Relaxed structures from a DFT study of Cl at the Σ9 (221)[1-10] symmetric tilt grain boundary in fcc Rh

They can include metastable forms and reference structures, such as a clean host or a free molecule. Learned potentials proposed many of the starting structures, and made any amorphous part.

A periodic cell (ClRh151), relaxed in r2SCAN with the first 24 atoms held:
152
Lattice="5.3749 8.0623 0 -5.3749 8.0623 0 0 0 24.6096" pbc="T T T"
Rh 0.672 2.05 0.546
Rh -2.016 10.112 0.546
Rh 0.672 10.112 0.546
Rh 3.359 10.112 0.546
Rh -0.672 4.211 1.101
Rh 2.016 4.21 1.101
Rh -0.672 12.273 1.101
Rh 2.016 12.273 1.101
Rh -2.016 6.545 1.684
Rh 0.672 6.545 1.684
Rh 3.359 6.545 1.684
Rh 0.672 14.607 1.684
Rh -0.672 2.514 22.925
Rh -3.359 10.576 22.925
Rh -0.672 10.576 22.925
Rh 2.016 10.576 22.925
Rh -4.703 8.241 23.508
Rh -2.016 8.241 23.508
Rh 0.672 8.241 23.508
Rh 3.359 8.241 23.508
Rh -3.359 6.081 24.064
Rh -0.672 6.081 24.064
Rh 2.016 6.081 24.064
Rh -0.672 14.143 24.064
Rh -3.36 8.729 2.361
Rh -0.673 8.727 2.361
Rh 2.014 8.729 2.36
Rh 4.702 8.728 2.36
Rh 0.671 2.919 3.007
Rh -2.015 10.981 3.01
Rh 0.67 10.981 3.01
Rh 3.359 10.98 3.008
Rh -3.361 5.165 3.603
Rh -0.672 5.165 3.606
Rh 2.017 5.165 3.603
Rh -0.672 13.229 3.616
Rh -4.704 7.389 4.241
Rh -2.018 7.387 4.242
Rh 0.672 7.387 4.242
Rh 3.358 7.389 4.241
Rh -0.672 1.564 4.897
Rh -3.362 9.626 4.893
Rh -0.672 9.624 4.897
Rh 2.016 9.626 4.893
Rh -2.014 3.825 5.509
Rh 0.673 3.825 5.509
Rh -2.021 11.88 5.519
Rh 0.679 11.88 5.519
Rh -3.361 6.046 6.144
Rh -0.672 6.045 6.147
Rh 2.017 6.046 6.146
Rh -0.672 14.104 6.138
Rh -4.709 8.261 6.785
Rh -2.017 8.264 6.779
Rh 0.672 8.264 6.779
Rh 3.365 8.261 6.785
Rh -0.671 2.461 7.387
Rh -3.354 10.528 7.384
Rh -0.67 10.53 7.39
Rh 2.012 10.528 7.383
Rh -2.017 4.707 8.045
Rh 0.675 4.707 8.046
Rh -2.014 12.769 8.053
Rh 0.671 12.769 8.052
Rh -3.376 6.929 8.693
Rh -0.672 6.924 8.688
Rh 2.031 6.928 8.693
Rh -0.671 14.984 8.716
Rh 0.678 1.125 9.256
Rh -2.01 9.179 9.274
Rh 0.669 9.178 9.274
Rh 3.354 9.188 9.257
Rh -0.672 3.352 9.907
Rh 2.015 3.359 9.932
Rh -0.673 11.425 9.926
Rh 2.014 11.422 9.928
Rh -2.016 5.539 10.616
Rh 0.671 5.54 10.615
Rh 3.343 5.524 10.614
Rh 0.686 13.585 10.615
Rh -3.307 7.86 11.165
Rh -0.67 7.89 11.198
Rh 1.968 7.861 11.168
Rh 0.708 2.018 11.743
Rh 3.318 10.089 11.744
Cl 4.693 8.145 11.84
Rh -2.013 10.047 11.752
Rh 0.667 10.048 11.751
Rh -0.674 14.088 12.823
Rh -3.364 6.02 12.851
Rh -0.675 6.017 12.851
Rh 2.012 6.018 12.852
Rh -2.024 3.869 13.416
Rh 0.676 3.865 13.413
Rh -2.015 11.916 13.403
Rh 0.667 11.917 13.402
Rh -3.356 9.589 14.002
Rh -0.675 9.586 13.983
Rh 2.005 9.59 14.003
Rh -0.677 1.561 14.059
Rh -4.694 7.39 14.71
Rh -2.017 7.401 14.669
Rh 0.67 7.402 14.669
Rh 3.346 7.389 14.711
Rh -3.367 5.147 15.322
Rh -0.673 5.148 15.316
Rh 2.019 5.146 15.322
Rh -0.674 13.208 15.323
Rh 0.674 2.904 15.93
Rh -2.015 10.963 15.924
Rh 0.668 10.963 15.924
Rh 3.354 10.967 15.931
Rh -3.357 8.737 16.56
Rh -0.673 8.739 16.552
Rh 2.012 8.736 16.561
Rh 4.702 8.734 16.573
Rh -2.015 6.496 17.211
Rh 0.669 6.496 17.211
Rh 3.357 6.493 17.225
Rh 0.672 14.555 17.224
Rh -0.674 4.239 17.828
Rh 2.014 4.238 17.832
Rh -0.674 12.299 17.825
Rh 2.012 12.301 17.833
Rh 0.672 2.02 18.465
Rh -2.017 10.079 18.461
Rh 0.669 10.079 18.462
Rh 3.356 10.082 18.465
Rh -3.359 7.861 19.098
Rh -0.673 7.861 19.093
Rh 2.014 7.862 19.099
Rh 4.702 7.862 19.099
Rh -2.018 5.602 19.708
Rh 0.669 5.602 19.708
Rh 3.358 5.602 19.714
Rh 0.668 13.664 19.714
Rh -0.674 3.361 20.368
Rh 2.014 3.362 20.369
Rh -0.674 11.425 20.368
Rh 2.012 11.425 20.369
Rh 0.671 1.137 21.002
Rh -2.016 9.199 21
Rh 0.669 9.199 21
Rh 3.357 9.2 21.002
Rh -3.361 6.951 21.6
Rh -0.673 6.952 21.598
Rh 2.014 6.951 21.6
Rh -0.673 15.014 21.601
Rh -2.017 4.701 22.247
Rh 0.671 4.701 22.246
Rh -2.017 12.761 22.251
Rh 0.671 12.762 22.25

A periodic cell (ClRh151), relaxed in r2SCAN with the first 24 atoms held:
152
Lattice="5.3749 8.0623 0 -5.3749 8.0623 0 0 0 24.6096" pbc="T T T"
Rh 0.672 2.05 0.546
Rh -2.016 10.112 0.546
Rh 0.672 10.112 0.546
Rh 3.359 10.112 0.546
Rh -0.672 4.211 1.101
Rh 2.016 4.21 1.101
Rh -0.672 12.273 1.101
Rh 2.016 12.273 1.101
Rh -2.016 6.545 1.684
Rh 0.672 6.545 1.684
Rh 3.359 6.545 1.684
Rh 0.672 14.607 1.684
Rh -0.672 2.514 22.925
Rh -3.359 10.576 22.925
Rh -0.672 10.576 22.925
Rh 2.016 10.576 22.925
Rh -4.703 8.241 23.508
Rh -2.016 8.241 23.508
Rh 0.672 8.241 23.508
Rh 3.359 8.241 23.508
Rh -3.359 6.081 24.064
Rh -0.672 6.081 24.064
Rh 2.016 6.081 24.064
Rh -0.672 14.143 24.064
Rh -3.36 8.732 2.361
Rh -0.673 8.732 2.36
Rh 2.015 8.732 2.362
Rh 4.702 8.732 2.362
Rh 0.671 2.923 3.01
Rh -2.016 10.988 3.006
Rh 0.672 10.986 3.009
Rh 3.359 10.986 3.009
Rh -3.358 5.171 3.606
Rh -0.673 5.172 3.607
Rh 2.015 5.171 3.606
Rh -0.672 13.233 3.606
Rh -4.706 7.395 4.24
Rh -2.017 7.404 4.245
Rh 0.671 7.396 4.24
Rh 3.358 7.395 4.242
Rh -0.673 1.575 4.899
Rh -3.361 9.638 4.892
Rh -0.671 9.639 4.891
Rh 2.015 9.637 4.898
Rh -2.015 3.833 5.515
Rh 0.67 3.834 5.513
Rh -2.015 11.895 5.51
Rh 0.676 11.897 5.514
Rh -3.355 6.058 6.141
Rh -0.675 6.056 6.142
Rh 2.011 6.056 6.144
Rh -0.668 14.118 6.144
Rh -4.703 8.279 6.778
Rh -2.016 8.278 6.771
Rh 0.669 8.278 6.777
Rh 3.358 8.279 6.776
Rh -0.672 2.468 7.399
Rh -3.36 10.535 7.387
Rh -0.67 10.535 7.387
Rh 2.017 10.531 7.399
Rh -2.014 4.714 8.049
Rh -2.015 12.786 8.023
Rh 0.679 12.778 8.05
Rh 0.669 4.713 8.052
Rh -3.355 6.943 8.687
Rh -0.675 6.942 8.685
Rh 2.011 6.946 8.677
Rh -0.668 15.008 8.678
Rh 0.681 1.115 9.304
Rh -2.016 9.152 9.27
Rh 0.662 9.177 9.303
Rh 3.359 9.182 9.292
Rh -0.686 3.381 9.932
Rh 1.961 3.408 9.905
Rh 2.031 11.443 9.931
Rh -0.615 11.476 9.898
Rh -2.017 5.576 10.616
Rh 0.663 5.585 10.612
Rh 3.357 5.617 10.566
Rh 0.679 13.65 10.612
Rh -3.367 7.89 11.206
Rh -0.664 7.884 11.2
Rh 2.023 7.877 11.205
Rh 4.695 7.876 11.204
Cl -2.001 10.641 11.582
Rh 0.616 1.971 11.766
Rh 0.721 10.034 11.765
Rh 3.356 10.055 11.761
Rh 2.016 5.986 12.848
Rh -0.681 14.048 12.849
Rh -3.364 5.997 12.853
Rh -0.676 5.997 12.853
Rh -2.019 3.847 13.426
Rh 0.664 3.83 13.429
Rh 0.675 11.892 13.429
Rh -2.019 11.868 13.502
Rh -0.68 1.499 13.998
Rh -3.375 9.563 14.018
Rh -0.667 9.563 14.021
Rh 2.013 9.56 13.996
Rh -4.707 7.378 14.67
Rh -2.018 7.387 14.662
Rh 0.67 7.379 14.67
Rh 3.356 7.374 14.672
Rh -3.359 5.14 15.33
Rh -0.676 5.14 15.329
Rh 2.016 5.139 15.336
Rh -0.674 13.201 15.336
Rh 0.668 2.887 15.93
Rh -2.018 10.928 15.942
Rh 0.671 10.948 15.93
Rh 3.357 10.949 15.924
Rh -3.366 8.715 16.561
Rh -0.67 8.715 16.563
Rh 2.016 8.721 16.554
Rh 4.699 8.72 16.555
Rh -2.017 6.483 17.213
Rh 0.67 6.485 17.219
Rh 3.358 6.483 17.218
Rh 0.671 14.547 17.219
Rh -0.674 4.224 17.829
Rh 2.013 4.223 17.833
Rh -0.676 12.285 17.834
Rh 2.011 12.286 17.829
Rh 0.668 2.006 18.465
Rh -2.018 10.067 18.471
Rh 0.671 10.068 18.465
Rh 3.357 10.068 18.461
Rh -3.359 7.853 19.095
Rh -0.673 7.853 19.095
Rh 2.017 7.852 19.097
Rh 4.701 7.852 19.097
Rh -2.018 5.594 19.71
Rh 0.669 5.593 19.71
Rh 3.357 5.591 19.711
Rh 0.67 13.655 19.71
Rh -0.675 3.354 20.368
Rh 2.012 3.353 20.37
Rh -0.674 11.416 20.37
Rh 2.013 11.416 20.368
Rh 0.669 1.13 21.003
Rh -2.017 9.191 21.003
Rh 0.671 9.192 21.004
Rh 3.358 9.193 21.001
Rh -3.362 6.947 21.6
Rh -0.673 6.947 21.6
Rh 2.013 6.946 21.599
Rh -0.673 15.009 21.6
Rh -2.017 4.698 22.245
Rh 0.67 4.698 22.248
Rh -2.017 12.76 22.248
Rh 0.671 12.759 22.248

A periodic cell (ClRh151), relaxed in r2SCAN with the first 24 atoms held:
152
Lattice="5.3749 8.0623 0 -5.3749 8.0623 0 0 0 24.6096" pbc="T T T"
Rh 0.672 2.05 0.546
Rh -2.016 10.112 0.546
Rh 0.672 10.112 0.546
Rh 3.359 10.112 0.546
Rh -0.672 4.211 1.101
Rh 2.016 4.21 1.101
Rh -0.672 12.273 1.101
Rh 2.016 12.273 1.101
Rh -2.016 6.545 1.684
Rh 0.672 6.545 1.684
Rh 3.359 6.545 1.684
Rh 0.672 14.607 1.684
Rh -0.672 2.514 22.925
Rh -3.359 10.576 22.925
Rh -0.672 10.576 22.925
Rh 2.016 10.576 22.925
Rh -4.703 8.241 23.508
Rh -2.016 8.241 23.508
Rh 0.672 8.241 23.508
Rh 3.359 8.241 23.508
Rh -3.359 6.081 24.064
Rh -0.672 6.081 24.064
Rh 2.016 6.081 24.064
Rh -0.672 14.143 24.064
Rh -3.36 8.728 2.359
Rh -0.673 8.728 2.358
Rh 2.016 8.728 2.362
Rh 4.7 8.727 2.361
Rh 0.671 2.916 3.008
Rh -2.016 10.978 3.021
Rh 0.671 10.979 3.008
Rh 3.359 10.981 3.008
Rh -3.361 5.163 3.604
Rh -0.671 5.162 3.603
Rh 2.015 5.163 3.603
Rh -0.672 13.225 3.603
Rh -4.706 7.385 4.238
Rh -2.017 7.383 4.239
Rh 0.672 7.385 4.238
Rh 3.358 7.386 4.247
Rh -0.676 1.564 4.897
Rh -3.366 9.619 4.896
Rh -0.667 9.619 4.895
Rh 2.018 9.626 4.897
Rh -2.015 3.823 5.511
Rh 0.672 3.822 5.513
Rh -2.015 11.881 5.502
Rh 0.673 11.885 5.512
Rh -3.361 6.042 6.144
Rh -0.67 6.04 6.144
Rh 2.017 6.044 6.148
Rh -0.673 14.106 6.147
Rh -4.704 8.269 6.77
Rh -2.016 8.261 6.771
Rh 0.67 8.269 6.769
Rh 3.358 8.259 6.785
Rh -0.672 2.461 7.393
Rh -3.357 10.517 7.389
Rh -0.674 10.517 7.389
Rh 2.016 10.525 7.393
Rh -2.015 4.7 8.047
Rh -2.016 12.765 8.018
Rh 0.684 4.708 8.053
Rh 0.66 12.771 8.052
Rh -3.363 6.927 8.671
Rh -0.668 6.926 8.671
Rh 2.023 6.913 8.704
Rh -0.681 14.976 8.705
Rh 0.668 1.11 9.285
Rh -2.017 9.149 9.268
Rh 0.674 9.17 9.285
Rh 3.358 9.151 9.281
Rh 1.99 3.332 9.918
Rh -0.68 3.353 9.93
Rh -0.646 11.393 9.915
Rh 2.023 11.415 9.931
Rh -2.017 5.538 10.623
Rh 0.606 5.566 10.591
Rh 0.736 13.629 10.588
Rh -3.367 7.867 11.179
Rh -0.665 7.866 11.178
Rh 2.014 7.902 11.182
Rh 4.703 7.9 11.178
Cl -2.015 12.896 11.223
Rh 0.662 1.97 11.772
Rh -2.017 9.966 11.779
Rh 0.677 10.033 11.773
Rh 3.358 10.044 11.764
Rh -3.36 6.028 12.861
Rh -0.679 6.028 12.861
Rh 1.976 6.088 12.853
Rh -0.638 14.152 12.852
Rh -2.019 3.866 13.405
Rh 0.661 3.863 13.412
Rh 0.677 11.926 13.412
Rh -2.018 11.882 13.472
Rh -0.678 1.535 14.001
Rh -3.369 9.588 14.005
Rh -0.672 9.587 14.006
Rh 2.014 9.597 14.001
Rh -4.705 7.405 14.677
Rh -2.018 7.403 14.686
Rh 0.668 7.405 14.677
Rh 3.356 7.411 14.682
Rh -3.361 5.154 15.328
Rh -0.673 5.153 15.327
Rh 2.012 5.162 15.334
Rh -0.671 13.225 15.335
Rh 0.668 2.908 15.927
Rh -2.018 10.973 15.913
Rh 0.67 10.97 15.926
Rh 3.357 10.969 15.922
Rh -3.359 8.745 16.561
Rh -0.675 8.745 16.561
Rh 2.012 8.745 16.559
Rh 4.703 8.745 16.558
Rh -2.017 6.503 17.22
Rh 0.669 6.504 17.219
Rh 3.358 6.505 17.218
Rh 0.672 14.567 17.219
Rh -0.676 4.241 17.831
Rh 2.013 4.24 17.83
Rh -0.676 12.302 17.83
Rh 2.012 12.303 17.831
Rh 0.671 2.022 18.463
Rh -2.017 10.084 18.476
Rh 0.669 10.085 18.463
Rh 3.358 10.084 18.462
Rh -3.359 7.866 19.099
Rh -0.673 7.866 19.098
Rh 2.014 7.865 19.097
Rh 4.703 7.865 19.097
Rh -2.018 5.603 19.71
Rh 0.669 5.603 19.71
Rh 3.357 5.604 19.711
Rh 0.669 13.666 19.71
Rh -0.674 3.364 20.37
Rh 2.013 3.364 20.368
Rh -0.673 11.426 20.369
Rh 2.013 11.426 20.369
Rh 0.67 1.139 21.002
Rh -2.017 9.199 21.01
Rh 0.671 9.201 21.002
Rh 3.358 9.201 21
Rh -3.362 6.951 21.6
Rh -0.673 6.951 21.6
Rh 2.014 6.953 21.599
Rh -0.673 15.015 21.599
Rh -2.017 4.701 22.249
Rh 0.67 4.701 22.249
Rh -2.017 12.764 22.248
Rh 0.67 12.763 22.249

A periodic cell (ClRh151), relaxed in r2SCAN with the first 24 atoms held:
152
Lattice="5.3749 8.0623 0 -5.3749 8.0623 0 0 0 24.6096" pbc="T T T"
Rh 0.672 2.05 0.546
Rh -2.016 10.112 0.546
Rh 0.672 10.112 0.546
Rh 3.359 10.112 0.546
Rh -0.672 4.211 1.101
Rh 2.016 4.21 1.101
Rh -0.672 12.273 1.101
Rh 2.016 12.273 1.101
Rh -2.016 6.545 1.684
Rh 0.672 6.545 1.684
Rh 3.359 6.545 1.684
Rh 0.672 14.607 1.684
Rh -0.672 2.514 22.925
Rh -3.359 10.576 22.925
Rh -0.672 10.576 22.925
Rh 2.016 10.576 22.925
Rh -4.703 8.241 23.508
Rh -2.016 8.241 23.508
Rh 0.672 8.241 23.508
Rh 3.359 8.241 23.508
Rh -3.359 6.081 24.064
Rh -0.672 6.081 24.064
Rh 2.016 6.081 24.064
Rh -0.672 14.143 24.064
Rh -3.36 8.73 2.361
Rh -0.672 8.734 2.374
Rh 2.014 8.73 2.36
Rh 4.702 8.731 2.361
Rh 0.671 2.921 3.009
Rh -2.016 10.985 3.008
Rh 0.671 10.985 3.007
Rh 3.358 10.983 3.009
Rh -3.362 5.165 3.603
Rh -0.672 5.165 3.604
Rh 2.017 5.165 3.602
Rh -0.673 13.227 3.609
Rh -4.706 7.391 4.238
Rh -2.025 7.384 4.245
Rh 0.678 7.384 4.245
Rh 3.36 7.391 4.238
Rh -0.673 1.569 4.897
Rh -3.36 9.634 4.897
Rh -0.672 9.627 4.882
Rh 2.014 9.634 4.896
Rh -2.014 3.828 5.514
Rh 0.672 3.828 5.514
Rh -2.012 11.889 5.518
Rh 0.671 11.888 5.518
Rh -3.355 6.053 6.138
Rh -0.671 6.054 6.14
Rh 2.012 6.053 6.139
Rh -0.673 14.109 6.139
Rh -4.704 8.272 6.776
Rh -2.013 8.277 6.775
Rh 0.668 8.277 6.775
Rh 3.358 8.273 6.776
Rh -0.671 2.462 7.394
Rh -3.347 10.53 7.399
Rh -0.671 10.527 7.397
Rh 2.003 10.531 7.399
Rh -2.008 4.716 8.041
Rh 0.666 4.716 8.042
Rh -2.027 12.77 8.037
Rh 0.684 12.771 8.035
Rh -3.36 6.935 8.677
Rh -0.672 6.937 8.677
Rh 2.014 6.934 8.677
Rh -0.672 14.978 8.67
Rh 0.67 1.105 9.29
Rh -2.019 9.173 9.273
Rh 0.674 9.171 9.274
Rh 3.36 9.167 9.29
Rh -0.672 3.373 9.941
Rh 1.93 3.356 9.902
Rh 2.101 11.42 9.9
Rh -2.01 5.57 10.614
Rh 0.665 5.57 10.614
Rh 3.32 5.595 10.59
Cl -0.673 11.694 10.629
Rh 0.712 13.657 10.588
Rh -3.365 7.877 11.204
Rh -0.672 7.903 11.178
Rh 2.019 7.879 11.205
Rh 4.702 7.895 11.208
Rh 0.667 1.979 11.763
Rh -2.059 10.047 11.757
Rh 3.362 10.043 11.762
Rh 0.71 10.052 11.756
Rh -3.36 6.005 12.861
Rh -0.675 6.019 12.85
Rh 2.01 6.006 12.862
Rh -0.675 14.089 12.864
Rh -2.017 3.854 13.409
Rh 0.67 3.853 13.409
Rh -2.029 11.904 13.479
Rh 0.681 11.904 13.48
Rh -0.676 1.515 13.994
Rh -3.361 9.575 13.996
Rh -0.676 9.585 13.996
Rh 2.009 9.574 13.995
Rh -4.703 7.39 14.677
Rh -2.016 7.392 14.675
Rh 0.667 7.392 14.675
Rh 3.355 7.39 14.677
Rh -3.357 5.144 15.335
Rh -0.673 5.144 15.323
Rh 2.01 5.144 15.335
Rh -0.673 13.211 15.34
Rh 0.668 2.892 15.919
Rh -2.017 10.952 15.943
Rh 0.67 10.951 15.943
Rh 3.359 10.954 15.92
Rh -3.363 8.729 16.556
Rh -0.673 8.729 16.557
Rh 2.016 8.729 16.556
Rh 4.702 8.731 16.555
Rh -2.016 6.493 17.216
Rh 0.67 6.493 17.216
Rh 3.357 6.495 17.221
Rh 0.672 14.557 17.221
Rh -0.675 4.232 17.827
Rh 2.011 4.233 17.834
Rh -0.675 12.295 17.837
Rh 2.014 12.295 17.834
Rh 0.67 2.013 18.46
Rh -2.018 10.075 18.466
Rh 0.67 10.075 18.467
Rh 3.358 10.076 18.461
Rh -3.358 7.858 19.098
Rh -0.672 7.861 19.099
Rh 2.014 7.859 19.098
Rh 4.702 7.859 19.097
Rh -2.017 5.598 19.709
Rh 0.668 5.598 19.71
Rh 3.356 5.598 19.712
Rh 0.67 13.66 19.712
Rh -0.674 3.358 20.368
Rh 2.013 3.358 20.369
Rh -0.674 11.42 20.371
Rh 2.014 11.42 20.369
Rh 0.671 1.135 21
Rh -2.018 9.196 21.005
Rh 0.671 9.196 21.004
Rh 3.358 9.197 21.001
Rh -3.361 6.949 21.599
Rh -0.673 6.949 21.6
Rh 2.014 6.949 21.6
Rh -0.673 15.012 21.599
Rh -2.017 4.699 22.247
Rh 0.67 4.699 22.247
Rh -2.017 12.762 22.248
Rh 0.67 12.761 22.248

A periodic cell (ClRh152), relaxed in r2SCAN with the first 24 atoms held:
153
Lattice="5.3749 8.0623 0 -5.3749 8.0623 0 0 0 24.6096" pbc="T T T"
Rh 0.672 2.05 0.546
Rh -2.016 10.112 0.546
Rh 0.672 10.112 0.546
Rh 3.359 10.112 0.546
Rh -0.672 4.211 1.101
Rh 2.016 4.21 1.101
Rh -0.672 12.273 1.101
Rh 2.016 12.273 1.101
Rh -2.016 6.545 1.684
Rh 0.672 6.545 1.684
Rh 3.359 6.545 1.684
Rh 0.672 14.607 1.684
Rh -0.672 2.514 22.925
Rh -3.359 10.576 22.925
Rh -0.672 10.576 22.925
Rh 2.016 10.576 22.925
Rh -4.703 8.241 23.508
Rh -2.016 8.241 23.508
Rh 0.672 8.241 23.508
Rh 3.359 8.241 23.508
Rh -3.359 6.081 24.064
Rh -0.672 6.081 24.064
Rh 2.016 6.081 24.064
Rh -0.672 14.143 24.064
Rh -3.359 8.729 2.349
Rh 4.701 8.73 2.349
Rh -0.673 8.729 2.351
Rh 2.014 8.729 2.351
Rh 0.671 2.921 3.001
Rh -2.016 10.982 3
Rh 0.671 10.981 2.998
Rh 3.358 10.982 3
Rh -3.359 5.167 3.587
Rh -0.671 5.167 3.596
Rh 2.014 5.167 3.597
Rh -0.672 13.23 3.586
Rh -4.704 7.393 4.222
Rh -2.015 7.392 4.226
Rh 0.671 7.391 4.232
Rh 3.356 7.391 4.226
Rh -0.674 1.569 4.878
Rh -3.359 9.631 4.877
Rh -0.671 9.631 4.881
Rh 2.013 9.631 4.881
Rh -2.018 3.829 5.492
Rh 0.673 3.827 5.497
Rh -2.012 11.891 5.492
Rh 0.672 11.893 5.489
Rh -3.36 6.045 6.109
Rh -0.673 6.049 6.128
Rh 2.016 6.048 6.129
Rh -0.673 14.108 6.11
Rh -4.704 8.264 6.738
Rh -2.013 8.267 6.751
Rh 0.67 8.269 6.762
Rh 3.354 8.267 6.751
Rh -0.677 2.469 7.361
Rh -3.354 10.53 7.362
Rh -0.667 10.528 7.369
Rh 2.011 10.529 7.368
Rh -2.02 4.711 8.016
Rh 0.672 4.714 8.021
Rh -2.011 12.773 8.016
Rh 0.672 12.764 8.023
Rh -3.358 6.923 8.626
Rh -0.672 14.986 8.626
Rh -0.667 6.931 8.671
Rh 2.011 6.931 8.671
Rh 0.672 1.129 9.211
Rh -2.009 9.183 9.245
Rh 3.352 9.184 9.246
Rh 0.672 9.182 9.265
Rh -0.696 3.375 9.873
Rh 2.04 3.376 9.873
Rh -0.668 11.431 9.906
Rh 2.011 11.432 9.906
Rh -2.007 5.543 10.584
Rh 3.349 5.545 10.583
Rh 0.672 5.552 10.601
Rh 0.67 13.612 10.583
Rh -3.294 7.836 11.06
Rh 4.637 7.837 11.06
Rh -0.66 7.892 11.186
Rh 2.004 7.892 11.188
Rh 0.672 2.243 11.69
Rh -1.999 10.066 11.726
Rh 0.671 10.054 11.748
Rh 3.341 10.068 11.726
Rh -3.327 5.913 12.831
Rh -0.683 6.02 12.848
Rh 2.022 6.019 12.849
Cl -4.705 8.31 12.812
Rh -0.708 13.974 12.831
Rh -2.014 3.827 13.45
Rh 0.67 3.916 13.475
Rh -2.02 11.889 13.451
Rh 0.67 11.875 13.456
Rh -0.671 9.563 13.984
Rh 2.008 9.563 13.984
Rh -0.734 1.617 14.097
Rh -3.304 9.681 14.096
Rh -1.998 7.373 14.699
Rh 0.67 7.39 14.674
Rh 3.34 7.373 14.698
Rh -4.704 7.28 14.802
Rh -0.68 5.148 15.348
Rh 2.021 5.149 15.348
Rh -3.354 5.109 15.365
Rh -0.681 13.172 15.366
Rh 0.67 2.918 15.986
Rh 0.671 10.939 15.955
Rh -2.005 10.954 15.967
Rh 3.345 10.955 15.967
Rh -3.358 8.725 16.612
Rh -0.672 8.724 16.566
Rh 2.014 8.724 16.566
Rh 4.7 8.725 16.611
Rh -2.017 6.487 17.238
Rh 0.671 6.493 17.229
Rh 3.359 6.489 17.239
Rh 0.671 14.536 17.269
Rh -0.68 4.239 17.855
Rh 2.019 4.239 17.854
Rh -0.666 12.294 17.872
Rh 2.005 12.295 17.872
Rh 0.671 2.016 18.492
Rh -2.014 10.073 18.481
Rh 0.67 10.067 18.479
Rh 3.355 10.073 18.479
Rh -3.36 7.853 19.121
Rh -0.672 7.855 19.108
Rh 2.015 7.855 19.109
Rh 4.704 7.854 19.121
Rh -2.019 5.597 19.729
Rh 0.67 5.598 19.72
Rh 3.359 5.597 19.729
Rh 0.67 13.652 19.761
Rh -0.675 3.359 20.382
Rh 2.015 3.358 20.382
Rh -0.673 11.415 20.388
Rh 2.013 11.416 20.387
Rh 0.671 1.136 21.016
Rh -2.016 9.194 21.012
Rh 0.671 9.193 21.011
Rh 3.357 9.195 21.011
Rh -3.362 6.949 21.613
Rh -0.673 6.949 21.606
Rh 2.014 6.95 21.606
Rh -0.672 15.013 21.612
Rh -2.017 4.699 22.259
Rh 0.67 4.7 22.253
Rh -2.017 12.761 22.259
Rh 0.671 12.757 22.272
